Relaxed structures: ZnIn4P4Se

Biaxial strain was applied to ZnIn4P4Se in the (0001) plane. Positive strain is tensile. Indices refer to the conventional cell of the ordered crystal (R3m). The atoms and the rest of the lattice relaxed, so that the only stress is the imposed one.

ZnIn4P4Se (R3m), +0.8% biaxial strain in the (0001) plane, relaxed in HSE06 (VASP):
{"group": "R3m", "cell": {"a": 4.187, "c": 50.494}, "sites": [["In", "3a", 0, 0, 0.202], ["In", "3a", 0, 0, 0.401], ["In", "3a", 0, 0, 0.6026], ["In", "3a", 0, 0, 0.8014], ["P", "3a", 0, 0, 0.151], ["P", "3a", 0, 0, 0.5516], ["P", "3a", 0, 0, 0.7503], ["P", "3a", 0, 0, 0.9522], ["Se", "3a", 0, 0, 0.3489], ["Zn", "3a", 0, 0, 0.9985]]}

ZnIn4P4Se (R3m), +0.8% biaxial strain in the (0001) plane, relaxed in PBEsol (VASP):
{"group": "R3m", "cell": {"a": 4.168, "c": 50.201}, "sites": [["In", "3a", 0, 0, 0.2021], ["In", "3a", 0, 0, 0.4007], ["In", "3a", 0, 0, 0.6029], ["In", "3a", 0, 0, 0.8013], ["P", "3a", 0, 0, 0.151], ["P", "3a", 0, 0, 0.5518], ["P", "3a", 0, 0, 0.7502], ["P", "3a", 0, 0, 0.9526], ["Se", "3a", 0, 0, 0.3483], ["Zn", "3a", 0, 0, 0.9986]]}

ZnIn4P4Se (R3m), +0.8% biaxial strain in the (0001) plane, relaxed in r2SCAN (VASP):
{"group": "R3m", "cell": {"a": 4.187, "c": 50.454}, "sites": [["In", "3a", 0, 0, 0.2021], ["In", "3a", 0, 0, 0.4008], ["In", "3a", 0, 0, 0.6028], ["In", "3a", 0, 0, 0.8013], ["P", "3a", 0, 0, 0.151], ["P", "3a", 0, 0, 0.5518], ["P", "3a", 0, 0, 0.7502], ["P", "3a", 0, 0, 0.9525], ["Se", "3a", 0, 0, 0.3486], ["Zn", "3a", 0, 0, 0.9984]]}

ZnIn4P4Se (R3m), +1.6% biaxial strain in the (0001) plane, relaxed in HSE06 (VASP):
{"group": "R3m", "cell": {"a": 4.22, "c": 50.274}, "sites": [["In", "3a", 0, 0, 0.1985], ["In", "3a", 0, 0, 0.3972], ["In", "3a", 0, 0, 0.5989], ["In", "3a", 0, 0, 0.7978], ["P", "3a", 0, 0, 0.0479], ["P", "3a", 0, 0, 0.2498], ["P", "3a", 0, 0, 0.4485], ["P", "3a", 0, 0, 0.8491], ["Se", "3a", 0, 0, 0.6512], ["Zn", "3a", 0, 0, 0.0014]]}

ZnIn4P4Se (R3m), +1.6% biaxial strain in the (0001) plane, relaxed in PBEsol (VASP):
{"group": "R3m", "cell": {"a": 4.201, "c": 49.96}, "sites": [["In", "3a", 0, 0, 0.2022], ["In", "3a", 0, 0, 0.4008], ["In", "3a", 0, 0, 0.603], ["In", "3a", 0, 0, 0.8014], ["P", "3a", 0, 0, 0.1509], ["P", "3a", 0, 0, 0.5517], ["P", "3a", 0, 0, 0.75], ["P", "3a", 0, 0, 0.9524], ["Se", "3a", 0, 0, 0.3482], ["Zn", "3a", 0, 0, 0.9987]]}

ZnIn4P4Se (R3m), +1.6% biaxial strain in the (0001) plane, relaxed in r2SCAN (VASP):
{"group": "R3m", "cell": {"a": 4.22, "c": 50.224}, "sites": [["In", "3a", 0, 0, 0.2022], ["In", "3a", 0, 0, 0.4009], ["In", "3a", 0, 0, 0.603], ["In", "3a", 0, 0, 0.8014], ["P", "3a", 0, 0, 0.1509], ["P", "3a", 0, 0, 0.5517], ["P", "3a", 0, 0, 0.7501], ["P", "3a", 0, 0, 0.9524], ["Se", "3a", 0, 0, 0.3485], ["Zn", "3a", 0, 0, 0.9985]]}

ZnIn4P4Se (R3m), +2.4% biaxial strain in the (0001) plane, relaxed in HSE06 (VASP):
{"group": "R3m", "cell": {"a": 4.253, "c": 50.041}, "sites": [["In", "3a", 0, 0, 0.2023], ["In", "3a", 0, 0, 0.4012], ["In", "3a", 0, 0, 0.6029], ["In", "3a", 0, 0, 0.8016], ["P", "3a", 0, 0, 0.1508], ["P", "3a", 0, 0, 0.5514], ["P", "3a", 0, 0, 0.7501], ["P", "3a", 0, 0, 0.9519], ["Se", "3a", 0, 0, 0.3487], ["Zn", "3a", 0, 0, 0.9986]]}

ZnIn4P4Se (R3m), +2.4% biaxial strain in the (0001) plane, relaxed in PBEsol (VASP):
{"group": "R3m", "cell": {"a": 4.234, "c": 49.727}, "sites": [["In", "3a", 0, 0, 0.1985], ["In", "3a", 0, 0, 0.3969], ["In", "3a", 0, 0, 0.599], ["In", "3a", 0, 0, 0.7976], ["P", "3a", 0, 0, 0.0477], ["P", "3a", 0, 0, 0.2501], ["P", "3a", 0, 0, 0.4484], ["P", "3a", 0, 0, 0.8492], ["Se", "3a", 0, 0, 0.6519], ["Zn", "3a", 0, 0, 0.0012]]}

ZnIn4P4Se (R3m), +2.4% biaxial strain in the (0001) plane, relaxed in r2SCAN (VASP):
{"group": "R3m", "cell": {"a": 4.253, "c": 49.997}, "sites": [["In", "3a", 0, 0, 0.1985], ["In", "3a", 0, 0, 0.3969], ["In", "3a", 0, 0, 0.5989], ["In", "3a", 0, 0, 0.7977], ["P", "3a", 0, 0, 0.0477], ["P", "3a", 0, 0, 0.2501], ["P", "3a", 0, 0, 0.4485], ["P", "3a", 0, 0, 0.8493], ["Se", "3a", 0, 0, 0.6516], ["Zn", "3a", 0, 0, 0.0014]]}

ZnIn4P4Se (R3m), +2.4% biaxial strain in the (0001) plane, other dimensions held, relaxed in HSE06 (VASP):
{"group": "R3m", "cell": {"a": 4.253, "c": 50.715}, "sites": [["In", "3a", 0, 0, 0.2021], ["In", "3a", 0, 0, 0.4011], ["In", "3a", 0, 0, 0.6027], ["In", "3a", 0, 0, 0.8015], ["P", "3a", 0, 0, 0.1509], ["P", "3a", 0, 0, 0.5515], ["P", "3a", 0, 0, 0.7503], ["P", "3a", 0, 0, 0.952], ["Se", "3a", 0, 0, 0.3489], ["Zn", "3a", 0, 0, 0.9984]]}

ZnIn4P4Se (R3m), +2.4% biaxial strain in the (0001) plane, other dimensions held, relaxed in PBEsol (VASP):
{"group": "R3m", "cell": {"a": 4.234, "c": 50.448}, "sites": [["In", "3a", 0, 0, 0.1986], ["In", "3a", 0, 0, 0.397], ["In", "3a", 0, 0, 0.5992], ["In", "3a", 0, 0, 0.7978], ["P", "3a", 0, 0, 0.0476], ["P", "3a", 0, 0, 0.2499], ["P", "3a", 0, 0, 0.4483], ["P", "3a", 0, 0, 0.8491], ["Se", "3a", 0, 0, 0.6516], ["Zn", "3a", 0, 0, 0.0015]]}

ZnIn4P4Se (R3m), +2.4% biaxial strain in the (0001) plane, other dimensions held, relaxed in r2SCAN (VASP):
{"group": "R3m", "cell": {"a": 4.253, "c": 50.687}, "sites": [["In", "3a", 0, 0, 0.1986], ["In", "3a", 0, 0, 0.3971], ["In", "3a", 0, 0, 0.5991], ["In", "3a", 0, 0, 0.7978], ["P", "3a", 0, 0, 0.0476], ["P", "3a", 0, 0, 0.2499], ["P", "3a", 0, 0, 0.4483], ["P", "3a", 0, 0, 0.8491], ["Se", "3a", 0, 0, 0.6514], ["Zn", "3a", 0, 0, 0.0016]]}
